Relaxed structures from a DFT study of S at the coincidence interface of Mo(110) with O-terminated α-quartz SiO2(0001)

They can include metastable forms and reference structures, such as a clean host or a free molecule. Learned potentials proposed many of the starting structures, and made any amorphous part.

A periodic cell (Mo101O72SSi30), relaxed in r2SCAN with the first 35 atoms held:
204
Lattice="-5.4572 7.7176 0 -11.8239 -5.1451 0 0.0711 -0.8247 23.7967" pbc="T T T"
Mo -11.497 -1.322 0.016
Mo -6.066 6.372 0.036
Mo -10.755 -3.882 0.142
Mo -14.227 -1.244 0.085
Mo -3.311 -1.147 0.101
Mo -9.755 1.146 0.109
Mo -10.728 4.047 0.104
Mo -8.928 -1.288 0.152
Mo -15.163 1.236 0.177
Mo -4.249 1.394 0.173
Mo -5.194 3.97 0.153
Si -12.531 -2.792 21.05
Si -7.523 -2.19 21.165
Si -2.848 -1.933 21.163
Si -14.877 1.474 21.179
Si -10.098 1.715 21.177
Si -5.642 1.717 21.191
O -11.284 -2.181 21.86
O -13.486 1.748 22.001
O -7.02 1.66 22.048
O -8.462 -3.113 22.134
O -4.182 -2.129 22.053
O -1.855 1.932 22.136
O -6.837 -1.115 22.19
O -10.925 0.724 22.181
O -9.459 2.805 22.216
O -1.784 -1.354 22.317
O -4.506 1.902 22.337
O -16.039 1.476 22.351
Mo -13.236 3.101 23.634
Mo -7.103 0.399 23.694
Mo -1.542 0.508 23.728
Mo -12.432 0.595 23.664
Mo -7.851 2.904 23.659
Mo -5.852 -2.061 23.792
Mo -11.584 2.62 2.145
Mo -11.579 -5.106 2.208
Mo -9.721 -2.567 2.225
Mo -7.017 -2.511 2.249
Mo -13.321 0.015 2.229
Mo -10.665 0.044 2.244
Mo -7.888 -0.004 2.248
Mo -5.201 0.038 2.209
Mo -14.246 2.587 2.199
Mo -8.793 2.592 2.155
Mo -6.119 2.618 2.203
Mo -3.338 2.595 2.225
Mo -9.714 5.157 2.215
Mo -7.017 5.182 2.213
Mo -12.467 -2.542 2.255
Mo -2.426 0.03 2.283
Mo -4.251 5.174 2.264
Mo -9.738 1.319 4.443
Mo -10.621 3.878 4.436
Mo -7.912 3.88 4.448
Mo -10.626 -3.838 4.471
Mo -14.267 -1.253 4.48
Mo -11.538 -1.277 4.474
Mo -6.078 -1.273 4.451
Mo -3.365 -1.255 4.467
Mo -8.824 -1.246 4.461
Mo -15.179 1.318 4.462
Mo -12.447 1.317 4.458
Mo -7.003 1.313 4.451
Mo -4.276 1.314 4.469
Mo -1.542 1.313 4.459
Mo -13.352 3.882 4.454
Mo -5.181 3.876 4.466
Mo -6.081 6.445 4.473
Mo -11.547 -5.105 6.683
Mo -6.993 -2.55 6.678
Mo -12.447 -2.542 6.691
Mo -9.718 -2.544 6.692
Mo -13.353 0.013 6.685
Mo -10.626 0.041 6.669
Mo -7.901 0.018 6.674
Mo -5.179 0.033 6.683
Mo -2.446 0.014 6.67
Mo -14.271 2.594 6.683
Mo -11.548 2.601 6.691
Mo -8.816 2.609 6.682
Mo -6.093 2.604 6.686
Mo -3.356 2.592 6.692
Mo -9.725 5.16 6.687
Mo -6.993 5.172 6.689
Mo -4.262 5.168 6.695
Mo -10.569 -3.839 8.877
Mo -14.324 -1.25 8.904
Mo -6.069 -1.296 8.912
Mo -3.359 -1.259 8.908
Mo -8.851 -1.228 8.915
Mo -15.176 1.312 8.923
Mo -12.446 1.308 8.881
Mo -9.721 1.308 8.915
Mo -7.018 1.341 8.902
Mo -4.225 1.274 8.899
Mo -5.174 3.898 8.948
Mo -6.086 6.464 8.879
Mo -11.548 -1.272 9.015
Mo -1.522 1.331 9
Mo -13.366 3.88 8.961
Mo -10.618 3.873 8.951
Mo -7.926 3.897 8.956
S -12.467 -2.522 10.919
Mo -11.543 2.472 10.949
Mo -7 5.326 10.948
Mo -11.505 -5.041 11.006
Mo -13.384 0.016 11.04
Mo -7.864 -0.021 10.978
Mo -5.217 0.05 10.959
Mo -7.109 -2.388 11.123
Mo -5.978 2.424 11.06
Mo -14.247 2.593 11.15
Mo -4.286 5.187 11.137
Mo -9.638 -2.492 11.203
Mo -2.293 0.016 11.203
Mo -10.768 0.065 11.249
Mo -3.478 2.566 11.188
Mo -8.808 2.752 11.269
Mo -9.776 4.976 11.28
O -10.161 -4.159 12.547
O -14.74 -0.904 12.546
O -4.106 -0.819 12.505
O -8.93 0.795 12.584
O -12.736 2.791 12.671
O -7.202 2.864 12.715
O -5.794 5.058 12.664
O -5.868 -2.781 12.821
O -2.956 1.375 12.837
O -10.193 -1.362 12.886
O -12.467 0.102 12.916
O -0.629 0.051 12.856
Si -13.586 -0.718 13.747
Si -3.689 0.221 13.709
Si -11.927 3.719 13.732
Si -6.469 3.977 13.659
Si -11.165 -4.748 13.766
Si -9.307 -0.302 13.753
O -13.017 -2.119 14.269
O -15.752 1.739 14.326
O -8.004 -0.941 14.467
O -10.744 2.919 14.5
O -5.308 3.258 14.512
O -4.95 0.686 14.596
O -2.659 -0.508 14.704
O -7.522 4.645 14.67
O -7.518 -3.476 14.848
O -10.181 0.387 14.914
O -11.512 -3.932 15.118
O -14.198 -0.086 15.098
Si -5.408 1.963 15.469
Si -12.507 -2.768 15.646
Si -7.794 -2.078 15.606
Si -10.53 1.782 15.637
Si -8.075 5.854 15.569
Si -15.227 1.016 15.662
O -4.09 -2.3 16.039
O -6.911 1.727 15.978
O -4.671 5.515 16.424
O -9.116 -2.207 16.494
O -11.874 1.577 16.477
O -1.918 1.849 16.549
O -11.679 -1.763 16.605
O -6.565 -1.73 16.574
O -14.436 1.954 16.72
O -9.353 2.189 16.664
O -4.493 2.245 16.747
O -7.168 6.158 16.859
Si -5.123 -1.977 17.228
Si -7.882 1.907 17.252
Si -10.339 -1.916 17.494
Si -13.046 1.825 17.542
Si -3.105 2.336 17.539
Si -5.711 6.064 17.532
O -4.696 -0.611 17.962
O -11.58 -5.371 18.052
O -14.737 -1.304 18.082
O -7.794 0.56 18.147
O -7.458 3.164 18.174
O -10.548 4.513 18.279
O -10.107 -0.562 18.351
O -12.786 3.2 18.358
O -10.429 -3.124 18.541
O -13.076 0.606 18.599
O -3.223 1.378 18.828
O -5.801 5.097 18.808
Si -10.96 -4.464 19.225
Si -8.784 -0.17 19.203
Si -13.912 -0.592 19.276
Si -4.072 0.084 19.268
Si -11.525 3.672 19.258
Si -6.695 3.899 19.389
O -8.199 -1.514 19.865
O -10.856 2.366 19.912
O -12.972 -1.698 19.95
O -3 -0.872 19.982
O -15.195 2.566 20.033
O -5.66 2.942 20.153
O -12.139 -4.155 20.276
O -5.278 0.417 20.297
O -14.857 0.031 20.437
O -8.99 0.821 20.439
O -6.403 -3.133 20.522
O -7.762 4.427 20.483

A periodic cell (Mo101O72SSi30), relaxed in r2SCAN with the first 35 atoms held:
204
Lattice="-5.4572 7.7176 0 -11.8239 -5.1451 0 0.0711 -0.8247 23.7967" pbc="T T T"
Mo -11.497 -1.322 0.016
Mo -6.066 6.372 0.036
Mo -10.755 -3.882 0.142
Mo -14.227 -1.244 0.085
Mo -3.311 -1.147 0.101
Mo -9.755 1.146 0.109
Mo -10.728 4.047 0.104
Mo -8.928 -1.288 0.152
Mo -15.163 1.236 0.177
Mo -4.249 1.394 0.173
Mo -5.194 3.97 0.153
Si -12.531 -2.792 21.05
Si -7.523 -2.19 21.165
Si -2.848 -1.933 21.163
Si -14.877 1.474 21.179
Si -10.098 1.715 21.177
Si -5.642 1.717 21.191
O -11.284 -2.181 21.86
O -13.486 1.748 22.001
O -7.02 1.66 22.048
O -8.462 -3.113 22.134
O -4.182 -2.129 22.053
O -1.855 1.932 22.136
O -6.837 -1.115 22.19
O -10.925 0.724 22.181
O -9.459 2.805 22.216
O -1.784 -1.354 22.317
O -4.506 1.902 22.337
O -16.039 1.476 22.351
Mo -13.236 3.101 23.634
Mo -7.103 0.399 23.694
Mo -1.542 0.508 23.728
Mo -12.432 0.595 23.664
Mo -7.851 2.904 23.659
Mo -5.852 -2.061 23.792
Mo -11.587 2.616 2.142
Mo -11.582 -5.11 2.208
Mo -9.726 -2.571 2.225
Mo -13.322 0.01 2.228
Mo -10.667 0.04 2.243
Mo -7.89 -0.012 2.248
Mo -5.203 0.032 2.21
Mo -14.25 2.579 2.198
Mo -8.795 2.586 2.156
Mo -6.121 2.61 2.204
Mo -3.34 2.589 2.226
Mo -9.715 5.153 2.216
Mo -7.02 5.176 2.212
Mo -12.472 -2.548 2.252
Mo -7.021 -2.517 2.252
Mo -2.429 0.021 2.284
Mo -4.255 5.168 2.263
Mo -9.742 1.309 4.435
Mo -10.62 3.867 4.436
Mo -7.917 3.868 4.448
Mo -10.633 -3.849 4.466
Mo -14.274 -1.267 4.482
Mo -11.544 -1.29 4.478
Mo -8.835 -1.253 4.462
Mo -6.08 -1.281 4.452
Mo -3.37 -1.266 4.464
Mo -15.186 1.309 4.455
Mo -12.452 1.308 4.454
Mo -7.006 1.301 4.456
Mo -4.275 1.299 4.472
Mo -1.544 1.3 4.465
Mo -13.357 3.878 4.452
Mo -5.183 3.862 4.463
Mo -6.088 6.43 4.478
Mo -11.551 -5.123 6.685
Mo -12.456 -2.56 6.695
Mo -9.728 -2.563 6.698
Mo -7.007 -2.565 6.657
Mo -13.368 -0.004 6.674
Mo -10.652 0.016 6.685
Mo -7.91 0 6.672
Mo -5.177 0.011 6.693
Mo -2.443 0.009 6.7
Mo -14.287 2.581 6.676
Mo -11.558 2.58 6.678
Mo -8.816 2.581 6.685
Mo -6.094 2.582 6.677
Mo -3.357 2.577 6.687
Mo -9.731 5.148 6.689
Mo -4.267 5.141 6.7
Mo -7.002 5.154 6.676
Mo -10.642 -3.836 8.919
Mo -14.287 -1.302 8.939
Mo -8.884 -1.258 8.886
Mo -6.093 -1.299 8.926
Mo -3.327 -1.311 8.934
Mo -15.191 1.292 8.891
Mo -12.468 1.289 8.862
Mo -9.729 1.293 8.91
Mo -7.005 1.298 8.928
Mo -4.231 1.274 8.908
Mo -13.39 3.859 8.932
Mo -10.65 3.873 8.905
Mo -7.931 3.865 8.949
Mo -5.187 3.902 8.912
Mo -6.092 6.432 8.879
Mo -11.58 -1.279 8.999
Mo -1.52 1.3 8.992
Mo -5.069 -0.061 10.933
Mo -11.573 2.499 10.929
Mo -11.499 -5.151 11.005
Mo -7.962 -0.014 11.048
Mo -13.431 0.08 11.036
Mo -7.141 -2.416 11.087
Mo -6.021 2.491 11.069
Mo -14.266 2.568 11.115
Mo -9.008 2.677 11.143
Mo -4.318 5.146 11.127
Mo -6.97 5.238 11.072
Mo -9.626 -2.458 11.202
Mo -10.82 -0.013 11.236
Mo -2.269 0.049 11.179
Mo -3.551 2.527 11.202
Mo -9.862 4.964 11.28
O -10.186 -4.105 12.467
O -14.696 -0.965 12.487
O -3.911 -0.943 12.537
O -7.339 3.466 12.466
O -9.193 0.822 12.601
S -6.417 0.746 12.651
O -12.739 2.769 12.672
O -5.925 -2.741 12.839
O -0.627 0.197 12.809
O -2.991 1.356 12.831
O -5.671 5.258 12.837
O -10.264 -1.422 12.896
O -12.456 0.04 12.856
Si -11.156 -4.657 13.739
Si -13.591 -0.733 13.718
Si -3.56 0.136 13.744
Si -11.973 3.738 13.729
Si -6.406 4.098 13.687
Si -9.46 -0.308 13.778
O -13.049 -2.115 14.295
O -15.695 1.865 14.298
O -5.344 3.073 14.325
O -8.154 -0.911 14.515
O -10.79 2.96 14.53
O -2.45 -0.595 14.659
O -7.604 -3.458 14.812
O -4.667 0.59 14.832
O -10.355 0.377 14.925
O -7.378 4.574 14.87
O -14.219 -0.032 15.022
O -11.506 -3.885 15.115
Si -5.344 1.915 15.457
Si -7.848 -2.073 15.605
Si -15.225 1.078 15.617
Si -10.555 1.807 15.647
Si -8.005 5.845 15.633
Si -12.521 -2.753 15.671
O -4.058 -2.257 16.02
O -6.83 1.63 15.986
O -4.705 5.582 16.335
O -6.558 -1.735 16.496
O -9.12 -2.229 16.561
O -11.696 -1.75 16.632
O -11.848 1.66 16.566
O -1.932 1.847 16.562
O -9.285 2.158 16.575
O -14.43 1.949 16.726
O -4.493 2.437 16.707
O -7.186 6.2 16.967
Si -5.132 -1.978 17.19
Si -7.838 1.872 17.223
Si -10.359 -1.904 17.529
Si -3.123 2.377 17.532
Si -5.685 6.072 17.533
Si -13.062 1.857 17.587
O -4.734 -0.63 17.971
O -11.534 -5.378 18.067
O -14.708 -1.274 18.08
O -7.795 0.539 18.142
O -7.43 3.14 18.143
O -10.577 4.485 18.215
O -10.125 -0.54 18.367
O -12.84 3.229 18.415
O -10.464 -3.098 18.586
O -13.071 0.633 18.636
O -3.291 1.392 18.793
O -5.733 5.053 18.77
Si -10.961 -4.459 19.249
Si -8.788 -0.167 19.208
Si -13.901 -0.579 19.291
Si -4.097 0.08 19.264
Si -11.531 3.686 19.255
Si -6.676 3.892 19.36
O -8.222 -1.515 19.876
O -10.859 2.383 19.917
O -12.969 -1.697 19.953
O -3.013 -0.847 19.997
O -15.19 2.579 20.049
O -5.662 2.942 20.156
O -12.154 -4.167 20.286
O -5.299 0.414 20.297
O -14.862 0.029 20.444
O -8.983 0.837 20.434
O -7.752 4.454 20.432
O -6.376 -3.091 20.508

A periodic cell (Mo100O72SSi30), relaxed in r2SCAN with the first 35 atoms held:
203
Lattice="-5.4572 7.7176 0 -11.8239 -5.1451 0 0.0711 -0.8247 23.7967" pbc="T T T"
Mo -11.497 -1.322 0.016
Mo -6.066 6.372 0.036
Mo -10.755 -3.882 0.142
Mo -14.227 -1.244 0.085
Mo -3.311 -1.147 0.101
Mo -9.755 1.146 0.109
Mo -10.728 4.047 0.104
Mo -8.928 -1.288 0.152
Mo -15.163 1.236 0.177
Mo -4.249 1.394 0.173
Mo -5.194 3.97 0.153
Si -12.531 -2.792 21.05
Si -7.523 -2.19 21.165
Si -2.848 -1.933 21.163
Si -14.877 1.474 21.179
Si -10.098 1.715 21.177
Si -5.642 1.717 21.191
O -11.284 -2.181 21.86
O -13.486 1.748 22.001
O -7.02 1.66 22.048
O -8.462 -3.113 22.134
O -4.182 -2.129 22.053
O -1.855 1.932 22.136
O -6.837 -1.115 22.19
O -10.925 0.724 22.181
O -9.459 2.805 22.216
O -1.784 -1.354 22.317
O -4.506 1.902 22.337
O -16.039 1.476 22.351
Mo -13.236 3.101 23.634
Mo -7.103 0.399 23.694
Mo -1.542 0.508 23.728
Mo -12.432 0.595 23.664
Mo -7.851 2.904 23.659
Mo -5.852 -2.061 23.792
Mo -11.591 2.617 2.147
Mo -11.585 -5.109 2.211
Mo -9.731 -2.569 2.23
Mo -13.326 0.012 2.234
Mo -10.672 0.042 2.247
Mo -5.212 0.033 2.205
Mo -14.253 2.584 2.202
Mo -8.803 2.588 2.155
Mo -6.128 2.614 2.204
Mo -3.343 2.592 2.225
Mo -9.721 5.157 2.217
Mo -7.024 5.178 2.207
Mo -12.471 -2.544 2.256
Mo -7.028 -2.515 2.254
Mo -7.9 -0.008 2.252
Mo -2.431 0.027 2.282
Mo -4.257 5.174 2.264
Mo -7.021 1.307 4.449
Mo -10.638 3.869 4.439
Mo -7.929 3.876 4.445
Mo -10.638 -3.841 4.479
Mo -14.273 -1.256 4.482
Mo -11.55 -1.279 4.486
Mo -6.098 -1.282 4.45
Mo -3.382 -1.265 4.454
Mo -8.847 -1.25 4.476
Mo -15.193 1.311 4.468
Mo -12.462 1.316 4.471
Mo -9.754 1.315 4.45
Mo -4.287 1.309 4.464
Mo -1.549 1.309 4.46
Mo -13.368 3.877 4.465
Mo -5.197 3.868 4.459
Mo -6.094 6.438 4.471
Mo -11.557 -5.109 6.681
Mo -9.743 -2.564 6.723
Mo -7.023 -2.566 6.684
Mo -12.45 -2.542 6.699
Mo -13.377 0.007 6.696
Mo -10.667 0.024 6.715
Mo -7.934 0.004 6.682
Mo -5.202 0.012 6.661
Mo -2.451 0.026 6.671
Mo -14.305 2.595 6.709
Mo -11.575 2.587 6.705
Mo -8.84 2.589 6.689
Mo -6.119 2.595 6.672
Mo -3.37 2.601 6.669
Mo -9.754 5.141 6.67
Mo -7.018 5.156 6.672
Mo -4.279 5.159 6.698
Mo -4.308 1.329 8.799
Mo -6.085 6.41 8.831
Mo -14.297 -1.291 8.935
Mo -6.095 -1.307 8.897
Mo -3.41 -1.282 8.902
Mo -8.886 -1.243 8.926
Mo -15.198 1.3 8.92
Mo -12.496 1.309 8.908
Mo -9.737 1.291 8.943
Mo -7.035 1.316 8.912
Mo -1.569 1.306 8.907
Mo -5.181 3.869 8.945
Mo -10.65 -3.838 9.007
Mo -13.411 3.865 8.985
Mo -10.647 3.853 8.951
Mo -7.956 3.886 8.964
Mo -11.583 -1.276 9.051
S -2.441 0.007 10.683
Mo -5.136 -0.015 10.927
Mo -7.053 5.335 10.916
Mo -11.661 -5.244 10.988
Mo -7.869 0 10.967
Mo -5.991 2.442 11.027
Mo -11.548 2.456 10.967
Mo -7.126 -2.405 11.096
Mo -13.485 0.038 11.05
Mo -4.33 5.166 11.129
Mo -10.855 -0.032 11.223
Mo -3.501 2.32 11.248
Mo -9.569 -2.533 11.302
Mo -14.303 2.605 11.261
Mo -8.814 2.746 11.269
Mo -9.831 4.955 11.306
O -14.706 -1.019 12.468
O -4.277 -0.895 12.57
O -8.878 0.823 12.581
O -12.708 2.653 12.722
O -7.208 2.857 12.695
O -5.836 5.072 12.678
O -12.095 -4.777 12.822
O -5.96 -2.848 12.803
O -10.191 -1.304 12.847
O -12.472 -0.046 12.836
O -9.695 -3.892 12.854
O -3.178 1.522 13.036
Si -13.587 -0.845 13.712
Si -9.281 -0.272 13.734
Si -3.714 0.157 13.694
Si -6.454 3.938 13.662
Si -10.854 -4.562 13.816
Si -11.963 3.665 13.76
O -12.953 -2.194 14.277
O -15.623 1.783 14.314
O -8.006 -0.975 14.434
O -5.286 3.152 14.443
O -10.737 2.933 14.53
O -2.577 -0.597 14.564
O -4.92 0.537 14.727
O -7.474 4.559 14.735
O -7.532 -3.51 14.884
O -10.158 0.403 14.895
O -14.211 -0.165 15.032
O -11.331 -3.875 15.212
Si -5.357 1.898 15.463
Si -8.028 5.839 15.535
Si -7.787 -2.085 15.603
Si -15.18 0.98 15.627
Si -10.497 1.785 15.65
Si -12.434 -2.785 15.679
O -4.049 -2.277 16.031
O -6.862 1.709 16.003
O -4.657 5.518 16.369
O -9.096 -2.161 16.514
O -6.54 -1.73 16.544
O -11.824 1.545 16.504
O -11.674 -1.713 16.63
O -1.845 1.817 16.579
O -14.382 1.874 16.715
O -9.311 2.184 16.661
O -4.43 2.276 16.712
O -7.136 6.201 16.827
Si -5.098 -1.962 17.206
Si -7.844 1.901 17.259
Si -10.33 -1.889 17.507
Si -3.058 2.334 17.527
Si -5.681 6.069 17.496
Si -13.005 1.802 17.555
O -11.53 -5.384 18.048
O -4.69 -0.598 17.957
O -14.689 -1.299 18.062
O -7.774 0.559 18.165
O -7.443 3.159 18.184
O -12.765 3.197 18.344
O -10.537 4.53 18.268
O -10.104 -0.541 18.375
O -10.422 -3.112 18.539
O -13.036 0.613 18.644
O -3.218 1.39 18.827
O -5.781 5.091 18.768
Si -10.946 -4.458 19.221
Si -8.773 -0.161 19.215
Si -11.509 3.683 19.246
Si -13.899 -0.586 19.279
Si -4.067 0.094 19.262
Si -6.673 3.909 19.382
O -8.201 -1.513 19.871
O -10.836 2.38 19.908
O -12.974 -1.692 19.967
O -3.004 -0.862 19.991
O -15.185 2.584 20.049
O -5.649 2.956 20.168
O -12.135 -4.149 20.265
O -5.278 0.424 20.291
O -14.864 0.036 20.427
O -6.404 -3.132 20.517
O -8.981 0.821 20.457
O -7.743 4.441 20.475

A periodic cell (Mo100O72SSi30), relaxed in r2SCAN with the first 35 atoms held:
203
Lattice="-5.4572 7.7176 0 -11.8239 -5.1451 0 0.0711 -0.8247 23.7967" pbc="T T T"
Mo -11.497 -1.322 0.016
Mo -6.066 6.372 0.036
Mo -10.755 -3.882 0.142
Mo -14.227 -1.244 0.085
Mo -3.311 -1.147 0.101
Mo -9.755 1.146 0.109
Mo -10.728 4.047 0.104
Mo -8.928 -1.288 0.152
Mo -15.163 1.236 0.177
Mo -4.249 1.394 0.173
Mo -5.194 3.97 0.153
Si -12.531 -2.792 21.05
Si -7.523 -2.19 21.165
Si -2.848 -1.933 21.163
Si -14.877 1.474 21.179
Si -10.098 1.715 21.177
Si -5.642 1.717 21.191
O -11.284 -2.181 21.86
O -13.486 1.748 22.001
O -7.02 1.66 22.048
O -8.462 -3.113 22.134
O -4.182 -2.129 22.053
O -1.855 1.932 22.136
O -6.837 -1.115 22.19
O -10.925 0.724 22.181
O -9.459 2.805 22.216
O -1.784 -1.354 22.317
O -4.506 1.902 22.337
O -16.039 1.476 22.351
Mo -13.236 3.101 23.634
Mo -7.103 0.399 23.694
Mo -1.542 0.508 23.728
Mo -12.432 0.595 23.664
Mo -7.851 2.904 23.659
Mo -5.852 -2.061 23.792
Mo -11.584 2.618 2.142
Mo -11.58 -5.107 2.21
Mo -9.722 -2.569 2.226
Mo -13.32 0.014 2.231
Mo -10.664 0.042 2.244
Mo -7.885 -0.007 2.248
Mo -5.199 0.035 2.21
Mo -14.247 2.583 2.201
Mo -8.793 2.589 2.161
Mo -6.119 2.614 2.206
Mo -3.337 2.593 2.226
Mo -9.713 5.155 2.215
Mo -7.018 5.18 2.213
Mo -12.468 -2.546 2.256
Mo -7.017 -2.514 2.252
Mo -2.425 0.027 2.284
Mo -4.253 5.173 2.265
Mo -9.737 1.317 4.436
Mo -10.618 3.871 4.438
Mo -7.91 3.876 4.45
Mo -10.63 -3.846 4.473
Mo -14.268 -1.259 4.484
Mo -11.54 -1.282 4.476
Mo -8.827 -1.252 4.464
Mo -6.076 -1.279 4.454
Mo -3.366 -1.263 4.471
Mo -15.179 1.313 4.463
Mo -12.444 1.311 4.462
Mo -7.001 1.308 4.454
Mo -4.272 1.306 4.477
Mo -1.546 1.308 4.466
Mo -13.347 3.878 4.455
Mo -5.18 3.87 4.471
Mo -6.082 6.438 4.481
Mo -11.543 -5.11 6.686
Mo -12.457 -2.558 6.691
Mo -9.716 -2.566 6.681
Mo -6.986 -2.562 6.676
Mo -13.36 0.005 6.678
Mo -10.638 0.008 6.689
Mo -7.897 0.02 6.659
Mo -5.17 0.029 6.689
Mo -2.434 0.019 6.703
Mo -14.269 2.587 6.689
Mo -11.542 2.591 6.691
Mo -8.812 2.604 6.674
Mo -6.085 2.603 6.69
Mo -3.354 2.597 6.709
Mo -9.722 5.157 6.694
Mo -6.992 5.168 6.694
Mo -4.254 5.16 6.703
Mo -8.779 -1.301 8.847
Mo -10.624 -3.815 8.916
Mo -11.528 -1.285 8.925
Mo -6.075 -1.304 8.926
Mo -3.375 -1.264 8.934
Mo -15.185 1.303 8.897
Mo -12.482 1.315 8.871
Mo -9.685 1.296 8.919
Mo -7.007 1.336 8.899
Mo -4.223 1.269 8.909
Mo -6.082 6.454 8.885
Mo -14.273 -1.275 8.965
Mo -1.52 1.323 9.014
Mo -13.382 3.876 8.972
Mo -10.619 3.855 8.977
Mo -7.919 3.893 8.957
Mo -5.154 3.897 8.952
S -10.776 0.086 10.726
Mo -11.49 2.45 10.934
Mo -7.007 5.312 10.949
Mo -11.479 -5.094 11.021
Mo -7.931 0.023 10.964
Mo -5.229 0.025 10.957
Mo -7.115 -2.436 11.138
Mo -13.372 0.204 11.148
Mo -5.955 2.454 11.06
Mo -14.263 2.572 11.127
Mo -4.252 5.212 11.148
Mo -2.269 0.078 11.175
Mo -3.512 2.546 11.213
Mo -9.66 -2.247 11.253
Mo -8.74 2.779 11.303
Mo -9.776 4.969 11.29
O -10.205 -4.107 12.456
O -14.773 -1.018 12.515
O -4.076 -0.804 12.48
O -12.741 3.057 12.538
O -8.783 0.842 12.629
O -7.141 2.889 12.74
O -5.782 5.096 12.676
O -0.62 0.125 12.834
O -2.934 1.385 12.831
O -5.809 -2.66 12.852
O -9.974 -1.543 13.089
O -12.744 0.291 13.057
Si -11.145 -4.674 13.746
Si -3.68 0.229 13.698
Si -11.921 3.843 13.723
Si -6.438 4.014 13.687
Si -13.733 -0.725 13.797
Si -9.253 -0.257 13.75
O -13.001 -2.068 14.265
O -15.702 1.823 14.303
O -10.801 2.952 14.471
O -5.276 3.289 14.533
O -7.943 -0.772 14.591
O -4.942 0.714 14.573
O -2.663 -0.507 14.698
O -7.497 4.666 14.708
O -7.536 -3.368 14.813
O -10.227 0.425 14.844
O -11.513 -3.892 15.11
O -14.445 -0.217 15.148
Si -5.41 1.978 15.466
Si -12.512 -2.732 15.642
Si -7.808 -1.996 15.632
Si -10.567 1.796 15.592
Si -8.113 5.864 15.582
Si -15.316 1.033 15.658
O -4.143 -2.294 16.006
O -6.918 1.761 15.966
O -11.909 1.579 16.44
O -4.825 5.614 16.363
O -9.147 -2.175 16.489
O -1.937 1.871 16.521
O -11.708 -1.744 16.637
O -9.38 2.2 16.617
O -6.601 -1.755 16.661
O -14.472 1.909 16.728
O -4.512 2.231 16.762
O -7.286 6.192 16.925
Si -5.133 -1.991 17.244
Si -7.914 1.918 17.224
Si -10.357 -1.904 17.506
Si -13.064 1.809 17.528
Si -3.113 2.341 17.532
Si -5.804 6.105 17.545
O -4.683 -0.627 17.97
O -11.636 -5.35 18.073
O -14.761 -1.299 18.085
O -7.83 0.567 18.118
O -7.497 3.162 18.171
O -12.789 3.185 18.343
O -10.531 4.491 18.287
O -10.131 -0.561 18.383
O -10.429 -3.128 18.539
O -13.075 0.596 18.592
O -3.209 1.373 18.818
O -5.828 5.093 18.79
Si -10.967 -4.461 19.23
Si -8.791 -0.162 19.202
Si -11.532 3.659 19.25
Si -13.917 -0.596 19.273
Si -4.061 0.084 19.266
Si -6.716 3.891 19.379
O -12.978 -1.709 19.942
O -8.194 -1.5 19.869
O -10.871 2.355 19.918
O -2.988 -0.863 19.991
O -15.198 2.556 20.024
O -5.676 2.937 20.145
O -12.13 -4.16 20.299
O -5.268 0.42 20.296
O -14.851 0.027 20.444
O -8.981 0.833 20.439
O -6.416 -3.141 20.512
O -7.77 4.424 20.484
